Relaxed crystal structures

Ca3SiO5 (Cm), relaxed in r2SCAN:
{"group": "Cm", "cell": {"a": 12.091, "b": 7.101, "c": 9.22, "beta": 116.26}, "sites": [["Ca", "2a", 0, 0, 0], ["Ca", "2a", 0.1494, 0, 0.6044], ["Ca", "2a", 0.4232, 0, 0.3692], ["Ca", "4b", 0.181, 0.2384, 0.3138], ["Ca", "4b", 0.2139, 0.2367, 0.9652], ["Ca", "4b", 0.418, 0.238, 0.6708], ["Si", "2a", 0.4761, 0, 0.0122], ["Si", "2a", 0.6871, 0, 0.6665], ["Si", "2a", 0.9001, 0, 0.3107], ["O", "2a", 0.0204, 0, 0.2712], ["O", "2a", 0.056, 0, 0.7784], ["O", "2a", 0.219, 0, 0.1528], ["O", "2a", 0.2939, 0, 0.5022], ["O", "2a", 0.3255, 0, 0.9022], ["O", "2a", 0.5253, 0, 0.209], ["O", "2a", 0.5545, 0, 0.6718], ["O", "2a", 0.7673, 0, 0.1526], ["O", "2a", 0.7935, 0, 0.8537], ["O", "4b", 0.0266, 0.3086, 0.9638], ["O", "4b", 0.2016, 0.3134, 0.5746], ["O", "4b", 0.4057, 0.315, 0.4184]]}

Ca3SiO5 (P4/nmm), relaxed in r2SCAN:
{"group": "P4/nmm", "origin": 2, "cell": {"a": 7.025, "c": 4.983}, "sites": [["Ca", "2c", 0.25, 0.25, 0.441], ["Ca", "4d", 0, 0, 0], ["Si", "2b", 0.75, 0.25, 0.5], ["O", "2c", 0.25, 0.25, 0.891], ["O", "8i", 0.25, 0.5644, 0.303]]}
